Relaxed point defects in BiNbO4 (P-1)

Each is one defect in a periodic cell, named by the atoms that it adds and removes. Nearby atoms may have rearranged, and its site needn't be the most stable one. Unless it was free, the lattice is the bulk crystal's, which may come from another functional.

O in place of one Bi atom (Bi11Nb12O49, charge -1), loosely relaxed in r2SCAN:
72
Lattice="5.5371 -7.927 0.0906 5.5103 -1.987 -7.718 11.0714 7.1003 0.1116" pbc="T T T"
O 15.538 0.162 -7.27
O 9.839 -7.268 -7.186
O 9.929 0.352 -7.248
Bi 12.182 -0.808 -6.74
O 14.031 -3.492 -6.593
O 8.619 -3.342 -6.582
Bi 17.776 -1.054 -6.617
O 14.099 4.215 -6.626
Nb 12.447 -4.564 -6.255
Nb 6.983 -4.278 -6.295
O 11.358 -2.784 -6.298
Nb 12.525 3.24 -6.294
O 16.889 -3.047 -6.217
O 7.098 -1.202 -6.214
O 6.184 -2.302 -5.99
O 7.729 -6.012 -5.903
O 13.33 1.435 -5.938
O 13.354 -6.224 -5.842
O 16.174 2.322 -5.48
O 10.686 2.438 -5.451
O 10.675 -5.166 -5.395
Nb 9.515 1.023 -5.278
O 13.76 -1.011 -5.177
Nb 15.034 0.797 -5.161
Nb 9.536 -6.675 -5.114
O 7.972 -1.011 -5.054
O 19.257 -1.32 -5.011
O 16.353 -0.682 -4.854
O 10.721 -0.55 -4.919
Bi 15.052 -2.725 -4.709
Bi 9.694 -2.614 -4.742
Bi 4.101 -2.1 -4.684
O 5.157 -0.128 -4.635
O 12.958 -3.993 -4.188
O 7.483 -3.878 -4.176
O 13.011 3.6 -4.216
O 14.651 0.995 -3.352
O 9.103 1.123 -3.412
O 8.995 -6.275 -3.34
Bi 6.971 -0.077 -2.924
O 5.716 -2.109 -2.752
Bi 12.529 -0.305 -2.795
O 11.252 -2.355 -2.67
Bi 18.024 -0.611 -2.747
O 16.818 -2.65 -2.616
O 2.853 -1.49 -2.598
Nb 7.081 -3.569 -2.394
O 13.876 -2.019 -2.412
O 8.303 -1.769 -2.375
Nb 12.636 3.811 -2.385
Nb 12.566 -3.843 -2.345
O 11.385 -5.263 -2.098
O 5.868 -5.003 -2.119
O 11.448 2.376 -2.134
O 8.783 3.421 -1.757
O 14.321 3.152 -1.603
O 8.764 -4.192 -1.549
Nb 9.533 -6.035 -1.254
O 16.211 -0.354 -1.261
O 10.753 -0.038 -1.27
O 5.207 0.253 -1.316
Nb 9.639 1.652 -1.323
Nb 15.233 1.375 -1.133
O 8.029 -7.062 -1.013
O 8.044 0.689 -0.953
Bi 15.4 -2.335 -0.867
Bi 9.874 -2.03 -0.851
Bi 4.336 -1.734 -0.938
O 13.557 0.406 -0.948
O 12.176 -3.171 -0.285
O 6.519 -2.919 -0.331
O 12.177 4.529 -0.294

O in place of one Bi atom (Bi11Nb12O49, charge -3), loosely relaxed in r2SCAN:
72
Lattice="5.5371 -7.927 0.0906 5.5103 -1.987 -7.718 11.0714 7.1003 0.1116" pbc="T T T"
O 9.87 -7.219 -7.218
O 15.495 0.104 -7.245
O 10.012 0.291 -7.235
O 5.976 -2.593 -7.123
Bi 12.228 -0.76 -6.704
O 14.046 -3.432 -6.576
O 8.662 -3.288 -6.577
Bi 17.756 -0.94 -6.612
O 14.095 4.222 -6.6
Nb 6.998 -4.13 -6.259
O 11.365 -2.731 -6.317
Nb 12.439 -4.495 -6.244
O 16.872 -2.998 -6.243
Nb 12.469 3.245 -6.211
O 13.414 -6.13 -5.87
O 7.746 -5.991 -5.897
O 13.336 1.442 -5.937
O 6.12 -2.375 -5.698
O 16.22 2.19 -5.468
O 10.699 2.439 -5.514
O 10.717 -5.184 -5.403
Nb 9.482 0.957 -5.252
Nb 9.513 -6.641 -5.121
O 13.785 -1.036 -5.127
Nb 15.028 0.776 -5.149
O 19.223 -1.291 -5.006
O 8.354 -0.739 -4.963
O 10.974 -0.437 -4.87
O 16.365 -0.7 -4.798
Bi 15.105 -2.737 -4.706
Bi 9.679 -2.429 -4.706
O 5.116 -0.141 -4.669
Bi 15.025 4.976 -4.522
O 12.957 -3.956 -4.164
O 7.57 -3.859 -4.164
O 12.948 3.671 -4.208
O 9.173 1.302 -3.4
O 9.024 -6.262 -3.321
O 14.614 1.013 -3.347
Bi 7.034 -0.156 -3.082
O 5.767 -2.117 -2.769
Bi 12.522 -0.279 -2.796
Bi 18 -0.593 -2.727
O 16.846 -2.63 -2.563
O 11.237 -2.323 -2.649
O 2.855 -1.457 -2.568
Nb 7.131 -3.579 -2.372
O 8.343 -1.794 -2.355
Nb 12.576 -3.8 -2.314
O 13.843 -1.992 -2.336
Nb 12.609 3.819 -2.25
O 11.459 2.338 -2.163
O 11.388 -5.21 -2.066
O 5.928 -5.017 -2.127
O 14.438 3.192 -1.744
O 8.766 3.446 -1.684
O 8.777 -4.202 -1.488
O 16.119 -0.331 -1.387
O 5.208 0.248 -1.402
O 10.741 -0.037 -1.27
Nb 9.615 1.651 -1.342
Nb 9.563 -6.062 -1.241
Nb 15.222 1.42 -1.162
O 8.023 -7.04 -0.977
Bi 4.373 -1.717 -0.952
O 8.039 0.679 -1.049
O 13.541 0.499 -0.908
Bi 9.844 5.63 -0.861
Bi 9.921 -2.024 -0.792
O 12.157 -3.129 -0.253
O 6.544 -2.889 -0.328
O 12.316 4.277 -0.322

O in place of one Bi atom (Bi11Nb12O49, charge -5), loosely relaxed in r2SCAN:
72
Lattice="5.5371 -7.927 0.0906 5.5103 -1.987 -7.718 11.0714 7.1003 0.1116" pbc="T T T"
O 9.883 -7.29 -7.336
O 9.991 0.744 -7.255
O 15.659 0.015 -7.129
Bi 12.261 -8.318 -6.708
O 8.582 -3.285 -6.691
Bi 17.759 -1.002 -6.665
Bi 12.267 -0.75 -6.744
O 14.244 -3.607 -6.552
O 14.11 4.265 -6.539
Nb 12.545 -4.445 -6.27
Nb 6.969 -4.157 -6.342
O 5.894 -2.418 -6.336
O 16.957 -3.002 -6.189
Nb 12.522 3.237 -6.231
O 7.765 -5.972 -6.06
O 11.669 -2.743 -5.974
O 13.449 1.494 -5.889
O 13.29 -6.252 -5.803
O 10.721 -5.201 -5.603
O 8.359 -0.771 -5.424
Nb 9.563 1.02 -5.396
O 16.238 2.242 -5.37
O 10.77 2.522 -5.361
Nb 15.143 0.706 -5.268
Nb 9.481 -6.572 -5.195
O 13.87 -1.064 -5.075
O 10.807 -8.018 -4.948
O 19.296 -1.236 -4.937
Bi 4.182 -2.049 -4.783
O 16.525 -0.728 -4.754
O 10.83 -0.428 -4.823
Bi 15.226 -2.749 -4.666
Bi 9.6 -2.387 -4.689
O 7.468 -3.77 -4.314
O 12.994 3.621 -4.165
O 13.135 -4.164 -4.119
O 8.982 -5.987 -3.501
O 14.744 0.871 -3.352
O 9.227 1.243 -3.356
Bi 7.001 -7.726 -2.81
O 5.624 -2.365 -2.814
Bi 12.616 -0.381 -2.843
O 11.351 -2.444 -2.713
O 16.704 -2.713 -2.616
O 8.515 -1.958 -2.6
Nb 7.129 -3.511 -2.466
O 4.454 0.112 -2.487
O 13.918 -2.097 -2.369
Nb 12.712 -3.898 -2.327
O 2.599 -1.569 -2.31
Nb 12.599 3.776 -2.334
O 5.994 -5.085 -2.116
O 11.445 -5.238 -1.985
O 11.473 2.309 -1.978
O 14.292 3.073 -1.653
O 8.815 3.355 -1.555
O 8.752 -4.324 -1.541
Nb 9.571 1.422 -1.497
Nb 9.714 -6.168 -1.385
O 10.772 -0.165 -1.301
Nb 15.243 1.368 -1.319
O 16.304 -0.402 -1.199
Bi 4.483 -1.493 -1.067
Bi 9.887 -2.243 -0.957
O 13.619 0.332 -0.978
O 7.983 -6.942 -0.875
Bi 9.907 5.555 -0.862
O 8.103 0.593 -0.747
O 6.743 -2.792 -0.384
O 12.016 4.462 -0.283
O 12.24 -3.146 -0.235
O 5.123 0.481 -0.234

O in place of one Bi atom (Bi11Nb12O49, charge +2, atomic moments summing to 0.9 μB), loosely relaxed in r2SCAN:
72
Lattice="5.5371 -7.927 0.0906 5.5103 -1.987 -7.718 11.0714 7.1003 0.1116" pbc="T T T"
O 10.462 -7.38 -7.341
O 10.049 0.643 -7.279
O 15.341 -0.039 -7.23
O 8.574 -3.263 -6.687
O 14.065 -3.561 -6.586
Bi 17.788 -1.057 -6.601
Bi 12.229 -0.707 -6.628
O 14.082 4.14 -6.587
Bi 12.241 -8.33 -6.538
O 5.888 -2.365 -6.407
Nb 12.427 -4.483 -6.3
Nb 6.971 -4.229 -6.333
O 11.379 -2.76 -6.287
O 16.917 -3.028 -6.196
Nb 12.48 3.182 -6.227
O 13.202 -6.383 -5.963
O 7.888 -5.951 -5.99
O 13.279 1.385 -5.861
O 16.2 2.196 -5.478
O 10.635 -5.149 -5.412
O 8.388 -0.795 -5.424
O 10.622 2.539 -5.434
Nb 9.482 1.039 -5.168
O 19.396 -1.287 -5.106
O 13.739 -1.061 -5.052
Nb 15.042 0.732 -5.142
Nb 9.511 -6.623 -5.019
Bi 9.609 -2.551 -4.85
Bi 4.197 -2.157 -4.855
O 10.893 -0.386 -4.912
O 5.382 -0.122 -4.929
O 16.41 -0.68 -4.763
Bi 15.129 -2.789 -4.688
O 7.466 -3.668 -4.295
O 13.028 -4.148 -4.208
O 13.056 3.595 -4.148
O 8.986 -6.37 -3.265
O 14.672 0.979 -3.307
O 9.233 1.227 -3.348
O 5.537 -2.33 -2.781
Bi 12.509 -0.417 -2.834
O 11.268 -2.352 -2.702
Bi 17.876 -0.565 -2.676
O 16.761 -2.695 -2.64
Nb 6.939 -3.607 -2.469
Nb 12.607 -3.878 -2.402
O 13.854 -2.112 -2.355
O 2.727 -1.438 -2.375
Nb 12.7 3.943 -2.357
O 5.949 -5.184 -2.341
O 8.232 -1.521 -2.317
O 11.266 -5.128 -2.07
O 7.436 -0.432 -2.021
O 11.477 2.426 -1.973
O 8.745 -3.998 -1.707
O 8.68 3.294 -1.64
O 14.333 3.127 -1.469
Nb 9.834 1.668 -1.396
O 16.177 -0.424 -1.281
O 10.764 -0.086 -1.264
Nb 15.189 1.364 -1.275
Nb 9.613 -5.861 -1.183
O 4.915 0.391 -1.176
O 7.999 0.383 -1.099
Bi 4.416 -1.693 -0.949
Bi 9.847 5.545 -0.874
Bi 10.04 -2.15 -0.756
O 13.627 0.419 -0.841
O 7.746 -6.605 -0.673
O 6.574 -2.931 -0.373
O 12.105 4.485 -0.277
O 12.124 -3.156 -0.238

O in place of one Bi atom (Bi11Nb12O49, charge -2, atomic moments summing to 0.9 μB), loosely relaxed in r2SCAN:
72
Lattice="5.5371 -7.927 0.0906 5.5103 -1.987 -7.718 11.0714 7.1003 0.1116" pbc="T T T"
O 15.535 0.126 -7.253
O 9.877 -7.243 -7.201
O 10.009 0.282 -7.234
O 6.019 -2.48 -7.098
Bi 12.217 -0.767 -6.698
O 14.04 -3.425 -6.581
O 8.617 -3.287 -6.556
Bi 17.748 -0.996 -6.625
O 14.087 4.225 -6.594
Nb 7.034 -4.251 -6.26
O 11.345 -2.737 -6.318
Nb 12.438 -4.494 -6.247
O 16.869 -3.009 -6.247
Nb 12.466 3.221 -6.236
O 13.413 -6.134 -5.893
O 7.767 -6.005 -5.879
O 13.356 1.448 -5.941
O 6.131 -2.335 -5.763
O 16.227 2.252 -5.476
O 10.714 2.428 -5.518
O 10.725 -5.194 -5.393
Nb 9.471 0.961 -5.249
Nb 9.562 -6.671 -5.099
O 13.799 -1.016 -5.138
Nb 15.05 0.791 -5.149
O 19.222 -1.294 -4.993
O 8.332 -0.74 -4.971
O 10.951 -0.443 -4.859
O 16.379 -0.68 -4.805
Bi 15.086 -2.731 -4.717
Bi 9.669 -2.431 -4.688
O 5.148 -0.15 -4.645
Bi 14.934 4.971 -4.49
O 12.966 -3.952 -4.174
O 7.551 -3.866 -4.162
O 12.968 3.694 -4.202
O 14.627 1.034 -3.36
O 9.156 1.309 -3.402
O 9.014 -6.276 -3.318
Bi 7.033 -0.146 -3.064
O 5.763 -2.116 -2.756
Bi 12.508 -0.262 -2.802
Bi 17.984 -0.578 -2.728
O 11.249 -2.323 -2.645
O 2.875 -1.464 -2.604
O 11.315 5.289 -2.607
Nb 7.12 -3.584 -2.367
O 13.853 -1.987 -2.361
O 8.349 -1.793 -2.362
Nb 12.562 -3.812 -2.328
Nb 12.607 3.799 -2.251
O 11.469 2.327 -2.182
O 11.383 -5.213 -2.07
O 5.927 -5.026 -2.116
O 14.429 3.187 -1.729
O 8.779 3.472 -1.688
O 8.768 -4.206 -1.485
O 16.115 -0.33 -1.395
O 5.209 0.258 -1.398
O 10.739 -0.031 -1.278
Nb 9.613 1.663 -1.334
Nb 9.547 -6.062 -1.234
Nb 15.221 1.418 -1.149
O 8.015 -7.063 -0.961
Bi 4.403 -1.712 -0.96
O 8.049 0.696 -1.029
O 13.541 0.488 -0.92
Bi 15.323 -2.291 -0.815
Bi 9.912 -2.02 -0.8
O 12.177 -3.132 -0.267
O 6.53 -2.877 -0.33
O 12.333 4.252 -0.296

O in place of one Bi atom (Bi11Nb12O49, charge -4, atomic moments summing to 0.9 μB), loosely relaxed in r2SCAN:
72
Lattice="5.5371 -7.927 0.0906 5.5103 -1.987 -7.718 11.0714 7.1003 0.1116" pbc="T T T"
O 9.938 -7.217 -7.31
O 10.013 0.663 -7.262
O 15.654 0.075 -7.234
Bi 12.274 -8.38 -6.692
Bi 17.801 -1.017 -6.682
Bi 12.224 -0.722 -6.677
O 14.179 -3.585 -6.586
O 8.648 -3.308 -6.616
O 14.088 4.223 -6.631
Nb 7.013 -4.176 -6.36
O 5.935 -2.467 -6.353
Nb 12.489 -4.449 -6.251
Nb 12.494 3.203 -6.269
O 16.945 -3.015 -6.226
O 7.796 -5.994 -6.032
O 11.613 -2.738 -5.929
O 13.431 1.465 -5.918
O 13.291 -6.244 -5.84
O 10.708 -5.205 -5.456
O 8.376 -0.773 -5.407
O 16.269 2.199 -5.445
O 10.728 2.505 -5.433
Nb 9.498 -6.627 -5.164
Nb 15.121 0.718 -5.196
Nb 9.496 1.038 -5.21
O 13.888 -1.054 -5.123
O 19.299 -1.285 -5.048
O 10.793 -8.093 -4.949
Bi 4.099 -2.132 -4.81
O 16.489 -0.719 -4.82
O 10.84 -0.415 -4.797
Bi 15.206 -2.765 -4.715
Bi 9.63 -2.41 -4.679
O 7.483 -3.823 -4.282
O 13.01 3.609 -4.225
O 13.139 -4.128 -4.135
O 8.953 -6.259 -3.402
O 14.753 0.944 -3.354
O 9.231 1.296 -3.359
Bi 6.97 -7.659 -2.83
O 5.547 -2.421 -2.841
Bi 12.544 -0.35 -2.775
O 11.337 -2.39 -2.709
O 16.745 -2.694 -2.627
O 2.754 -1.491 -2.622
Nb 7.107 -3.478 -2.475
O 8.449 -1.961 -2.527
Nb 12.596 3.804 -2.385
Nb 12.687 -3.867 -2.342
O 13.898 -2.063 -2.322
O 4.927 0.219 -2.295
O 6 -5.11 -2.093
O 11.514 2.321 -2.068
O 11.371 -5.158 -2.035
O 14.316 3.131 -1.666
O 8.791 3.366 -1.595
O 8.677 -4.345 -1.501
O 10.743 -0.149 -1.302
Nb 15.263 1.434 -1.28
Nb 9.567 1.498 -1.325
Nb 9.71 -6.072 -1.23
O 16.272 -0.378 -1.174
Bi 4.408 -1.587 -1.116
O 13.623 0.4 -0.958
O 2.511 0.846 -1.003
Bi 9.872 -2.222 -0.921
Bi 9.907 5.579 -0.865
O 8.073 0.637 -0.754
O 6.596 -2.778 -0.351
O 12.192 4.512 -0.351
O 12.201 -3.178 -0.262
O 5.135 0.382 -0.261

Nb in place of one O atom (Bi12Nb13O47, charge +1), loosely relaxed in r2SCAN:
72
Lattice="5.5371 -7.927 0.0906 5.5103 -1.987 -7.718 11.0714 7.1003 0.1116" pbc="T T T"
O 9.891 -7.252 -7.273
O 15.595 0.161 -7.21
O 9.846 0.372 -7.21
Bi 12.396 -8.239 -6.818
O 8.557 -3.276 -6.7
Bi 12.218 -0.801 -6.717
Bi 17.787 -1.029 -6.604
O 19.531 -3.743 -6.52
O 14.146 -3.612 -6.467
O 5.914 -2.448 -6.447
O 11.444 -2.81 -6.328
Nb 12.397 3.186 -6.274
Nb 12.493 -4.503 -6.219
Nb 6.989 -4.3 -6.202
O 16.859 -3.021 -6.173
O 7.817 -6.103 -5.89
O 13.322 1.444 -5.932
O 13.335 -6.312 -5.738
O 10.705 -5.237 -5.471
O 16.216 2.207 -5.376
O 10.673 2.494 -5.335
Nb 9.59 -6.739 -5.168
O 13.812 -1.055 -5.207
Nb 9.569 1.031 -5.188
Nb 15.02 0.747 -5.141
O 19.273 -1.362 -4.972
O 5.409 -0.207 -4.964
O 10.766 -0.5 -4.886
O 16.388 -0.702 -4.79
Bi 15.189 -2.721 -4.657
Bi 9.721 -2.636 -4.688
Nb 6.827 -2.031 -4.631
Bi 14.783 4.782 -4.565
O 7.74 -3.963 -4.211
O 12.922 3.681 -4.175
O 12.927 -4.036 -4.111
O 9.27 -6.48 -3.303
O 14.616 0.963 -3.329
O 9.077 1.152 -3.336
Bi 6.967 -7.67 -2.879
O 5.713 -2.12 -2.817
Bi 12.526 -0.297 -2.755
Bi 6.982 0.286 -2.738
O 16.808 -2.569 -2.574
O 11.228 -2.335 -2.649
O 8.234 -1.715 -2.621
O 2.814 -1.461 -2.516
Nb 12.618 -3.752 -2.3
Nb 7.098 -3.557 -2.307
O 5.877 -4.993 -2.224
O 13.835 -2.018 -2.234
O 11.414 2.353 -2.193
Nb 12.544 3.871 -2.204
O 11.534 -5.324 -1.975
O 14.33 3.194 -1.68
O 8.881 -4.18 -1.612
O 8.763 3.421 -1.621
Nb 9.675 -5.95 -1.284
Nb 9.715 1.718 -1.268
O 16.291 -0.267 -1.224
O 10.829 0.005 -1.225
O 5.269 0.252 -1.179
Nb 15.182 1.438 -1.244
O 8.085 -6.994 -0.977
Bi 9.828 -1.926 -0.917
Bi 4.323 -1.711 -0.9
O 13.573 0.432 -0.929
O 8.147 0.6 -0.867
Bi 9.947 5.713 -0.791
O 6.711 -2.98 -0.325
O 12.138 4.363 -0.309
O 11.928 -3.158 -0.235

Nb in place of one O atom (Bi12Nb13O47, charge +3), loosely relaxed in r2SCAN:
72
Lattice="5.5371 -7.927 0.0906 5.5103 -1.987 -7.718 11.0714 7.1003 0.1116" pbc="T T T"
O 10.111 -7.3 -7.272
O 10.051 0.401 -7.302
Bi 12.255 -0.814 -7.167
O 15.607 0.03 -7.192
Bi 6.708 -0.659 -6.888
Bi 17.76 -1.172 -6.757
O 8.413 -3.201 -6.669
O 14.051 4.012 -6.622
O 5.701 -2.574 -6.519
O 16.888 -3.114 -6.36
Nb 6.887 -4.358 -6.334
Nb 12.411 3.059 -6.298
Nb 12.306 -4.712 -6.096
O 11.763 -2.659 -6.126
O 7.817 -6.019 -5.982
O 13.402 -6.25 -5.935
O 13.354 1.341 -5.74
O 10.598 -5.229 -5.567
O 16.193 2.15 -5.441
O 10.704 2.438 -5.389
O 13.985 -1.275 -5.27
Nb 9.496 -6.882 -5.195
O 19.41 -1.436 -5.177
O 8.237 -0.776 -5.222
Nb 15.102 0.595 -5.225
Nb 9.601 0.892 -5.175
O 5.409 -0.247 -4.971
O 16.548 -0.828 -4.83
O 10.945 -0.449 -4.794
Bi 15.172 4.728 -4.814
Bi 9.218 -2.593 -4.677
O 13.093 -3.997 -4.423
Bi 15.53 -2.821 -4.442
O 7.351 -3.683 -4.248
Nb 12.377 -2.002 -4.154
O 12.924 3.709 -4.232
O 9.225 -6.505 -3.397
O 9.077 1.226 -3.37
O 14.93 0.847 -3.33
Bi 6.937 -0.01 -2.965
Bi 7.004 -7.655 -2.868
Bi 12.611 0.587 -2.916
O 13.929 -2.335 -2.655
O 5.7 -2.027 -2.684
O 8.372 -1.729 -2.663
O 16.853 -2.495 -2.649
O 11.093 -2.317 -2.596
O 2.776 -1.494 -2.452
Nb 12.68 3.847 -2.386
O 11.414 -5.366 -2.307
Nb 7.035 -3.434 -2.287
Nb 12.482 -3.773 -2.154
O 11.007 2.874 -2.154
O 6.002 -4.972 -2.101
O 8.813 -4.152 -1.693
O 14.341 3.118 -1.585
O 10.953 0.199 -1.357
Nb 9.679 -5.844 -1.32
Nb 9.635 1.808 -1.333
O 8.448 3.265 -1.281
Nb 15.298 1.404 -1.24
O 16.477 -0.299 -1.124
O 5.377 0.297 -1.149
O 8.18 -6.982 -1.003
Bi 9.793 -1.603 -0.969
O 13.759 0.288 -0.983
Bi 4.32 -1.636 -0.906
O 8.224 0.328 -0.924
Bi 9.985 5.697 -0.842
O 11.955 -3.305 -0.259
O 6.823 -2.687 -0.331
O 12.068 4.465 -0.334

Nb in place of one O atom (Bi12Nb13O47, charge +5), loosely relaxed in r2SCAN:
72
Lattice="5.5371 -7.927 0.0906 5.5103 -1.987 -7.718 11.0714 7.1003 0.1116" pbc="T T T"
O 10.085 -7.309 -7.283
O 10.026 0.479 -7.331
Bi 12.259 -0.734 -7.188
O 15.561 0.08 -7.191
Bi 12.244 -8.571 -6.809
O 8.374 -3.22 -6.704
Bi 17.709 -1.165 -6.7
O 5.658 -2.55 -6.571
O 14.073 4.063 -6.555
Nb 6.879 -4.38 -6.32
O 11.947 -2.766 -6.321
Nb 12.438 3.093 -6.27
Nb 12.254 -4.765 -6.153
O 16.9 -3.131 -6.193
O 7.767 -6.038 -6.003
O 13.345 1.342 -5.859
O 13.463 -6.207 -5.838
O 10.537 -5.24 -5.664
O 16.156 2.197 -5.389
O 10.787 2.345 -5.35
O 13.817 -1.192 -5.258
Nb 9.482 -6.908 -5.195
O 8.223 -0.78 -5.233
Nb 15.041 0.676 -5.187
Nb 9.626 0.868 -5.206
O 19.377 -1.422 -5.119
O 5.403 -0.232 -4.967
O 10.956 -0.626 -4.929
O 16.415 -0.791 -4.777
Bi 15.203 4.746 -4.769
Bi 9.176 -2.6 -4.683
Bi 15.507 -2.757 -4.39
O 12.874 -4.08 -4.321
O 7.289 -3.652 -4.309
Nb 12.321 -2.134 -4.329
O 12.994 3.614 -4.145
O 9.225 -6.451 -3.406
O 9.271 1.123 -3.352
O 14.704 0.941 -3.317
Bi 6.961 0.015 -2.971
Bi 7.021 -7.58 -2.836
O 13.802 -2.091 -2.792
O 5.727 -1.992 -2.676
O 8.355 -1.725 -2.651
Bi 12.493 0.386 -2.699
O 16.815 -2.568 -2.642
O 11.103 -2.35 -2.633
O 2.77 -1.415 -2.383
Nb 7.001 -3.454 -2.324
Nb 12.71 3.96 -2.339
O 11.511 -5.323 -2.157
O 5.954 -5.002 -2.224
Nb 12.601 -3.734 -2.197
O 11.532 2.377 -2.074
O 8.83 -4.119 -1.803
O 14.352 3.187 -1.563
O 8.787 3.405 -1.598
Nb 9.698 -5.81 -1.343
Nb 15.289 1.456 -1.253
Nb 9.702 1.761 -1.33
O 16.451 -0.252 -1.161
O 10.927 0.032 -1.152
O 5.357 0.331 -1.176
O 8.151 -6.9 -1.007
Bi 9.791 -1.807 -0.986
O 8.228 0.468 -0.979
Bi 4.35 -1.599 -0.877
O 13.692 0.38 -0.914
Bi 10.016 5.765 -0.683
O 6.772 -2.905 -0.364
O 12.118 -3.223 -0.284
O 11.932 4.463 -0.326

Nb in place of one O atom (Bi12Nb13O47, charge +7), loosely relaxed in r2SCAN:
72
Lattice="5.5371 -7.927 0.0906 5.5103 -1.987 -7.718 11.0714 7.1003 0.1116" pbc="T T T"
O 10.006 0.458 -7.351
O 10.1 -7.29 -7.27
Bi 12.147 -0.681 -7.282
O 15.499 0.131 -7.212
Bi 6.72 -0.651 -6.895
O 8.359 -3.221 -6.721
Bi 17.747 -1.172 -6.654
O 5.659 -2.559 -6.577
O 14.08 4.107 -6.534
Nb 6.884 -4.403 -6.317
O 11.897 -2.737 -6.316
Nb 12.235 -4.747 -6.164
O 16.91 -3.135 -6.153
Nb 12.487 3.124 -6.132
O 7.774 -6.052 -6.001
O 13.335 1.354 -5.888
O 13.439 -6.169 -5.782
O 10.521 -5.219 -5.673
O 16.163 2.199 -5.381
O 10.75 2.371 -5.393
O 13.785 -1.147 -5.27
Nb 9.488 -6.906 -5.194
O 8.229 -0.783 -5.23
Nb 15.036 0.706 -5.152
Nb 9.584 0.902 -5.221
O 19.364 -1.415 -5.091
O 10.992 -0.632 -4.987
O 5.388 -0.261 -4.975
O 16.351 -0.793 -4.777
Bi 9.167 -2.627 -4.708
Bi 15.234 4.769 -4.732
Bi 15.513 -2.8 -4.365
Nb 12.328 -2.03 -4.419
O 12.774 -3.972 -4.298
O 7.295 -3.672 -4.315
O 12.975 3.593 -4.141
O 9.259 -6.445 -3.403
O 9.327 1.065 -3.38
O 14.652 0.984 -3.308
Bi 6.999 -0.013 -2.993
Bi 6.984 -7.615 -2.866
O 13.683 -2.107 -2.846
O 11.18 -2.419 -2.728
O 5.749 -2.002 -2.673
O 16.819 -2.579 -2.647
O 8.388 -1.736 -2.648
Bi 12.504 0.373 -2.623
O 2.763 -1.42 -2.379
Nb 7.012 -3.455 -2.344
Nb 12.704 3.955 -2.296
O 5.947 -4.984 -2.216
O 11.581 -5.32 -2.06
Nb 12.676 -3.799 -2.032
O 11.598 2.312 -2.05
O 8.864 -4.117 -1.827
O 8.878 3.4 -1.799
O 14.362 3.207 -1.555
Nb 9.645 -5.847 -1.375
Nb 9.721 1.675 -1.28
O 16.432 -0.25 -1.178
O 5.333 0.336 -1.212
Nb 15.307 1.48 -1.23
O 10.882 -0.009 -1.14
O 8.117 -6.905 -1.023
Bi 9.85 -1.951 -1.033
O 8.177 0.543 -1.025
Bi 4.338 -1.611 -0.877
O 13.694 0.401 -0.869
Bi 10.039 5.787 -0.62
O 12.188 -3.187 -0.285
O 6.827 -2.895 -0.347
O 11.936 4.439 -0.331

Nb in place of one O atom (Bi12Nb13O47, charge -1), loosely relaxed in r2SCAN:
72
Lattice="5.5371 -7.927 0.0906 5.5103 -1.987 -7.718 11.0714 7.1003 0.1116" pbc="T T T"
O 9.597 -7.306 -7.317
O 9.525 0.843 -7.303
O 15.771 0.18 -7.196
Bi 12.19 -0.885 -6.766
Bi 6.805 -0.492 -6.757
O 19.553 -3.679 -6.592
O 8.412 -3.024 -6.561
O 5.689 -2.51 -6.641
Bi 17.749 -1.104 -6.609
O 14.36 -3.819 -6.39
Nb 12.629 -4.55 -6.254
Nb 6.856 -4.176 -6.347
O 13.488 1.462 -6.171
Nb 12.344 3.135 -6.245
O 16.884 -3.041 -6.093
O 11.647 -2.899 -6.092
O 10.619 -5.314 -5.827
O 7.668 -5.9 -5.742
O 13.036 -6.327 -5.492
O 16.154 2.32 -5.395
Nb 9.429 -6.732 -5.281
O 10.984 2.141 -5.303
O 13.813 -1.038 -5.229
Nb 15.051 0.766 -5.233
O 10.384 -0.675 -5.071
Nb 9.343 1.003 -5.128
O 10.742 -8.173 -4.966
O 19.259 -1.35 -4.952
Nb 8.614 -1.726 -4.884
O 16.43 -0.647 -4.803
Bi 15.122 4.799 -4.849
Bi 15.133 -2.69 -4.552
O 7.193 -3.371 -4.315
O 13.058 3.653 -4.242
O 13.245 -4.039 -4.041
Bi 10.281 -3.856 -3.991
O 9.454 -6.227 -3.434
O 14.599 0.983 -3.406
Bi 6.917 -0.029 -3.311
O 9.119 1.298 -3.237
Bi 17.998 -0.6 -2.789
Bi 12.498 -0.279 -2.838
O 11.268 -2.253 -2.667
O 8.405 -1.613 -2.727
O 16.871 -2.574 -2.624
O 5.697 -1.938 -2.558
Nb 6.991 -3.439 -2.405
O 2.795 -1.394 -2.382
Nb 12.637 3.864 -2.399
Nb 12.589 -3.8 -2.259
O 13.819 -1.994 -2.282
O 5.884 -4.912 -2.203
O 11.436 2.46 -2.125
O 8.89 -4.087 -2.031
O 14.384 3.213 -1.749
O 11.551 -5.295 -1.587
O 8.742 3.426 -1.483
O 16.192 -0.282 -1.357
Nb 15.127 1.413 -1.314
Nb 9.637 -5.882 -1.171
O 10.851 0.021 -1.243
Nb 9.633 1.698 -1.241
O 7.975 -6.809 -1.081
O 13.493 0.456 -1.065
Bi 9.804 -1.861 -0.923
Bi 4.27 -1.679 -0.839
O 5.028 0.352 -0.806
Bi 9.857 5.699 -0.777
O 8.242 0.566 -0.602
O 6.996 -2.897 -0.389
O 11.923 -2.998 -0.26
O 12.264 4.396 -0.296
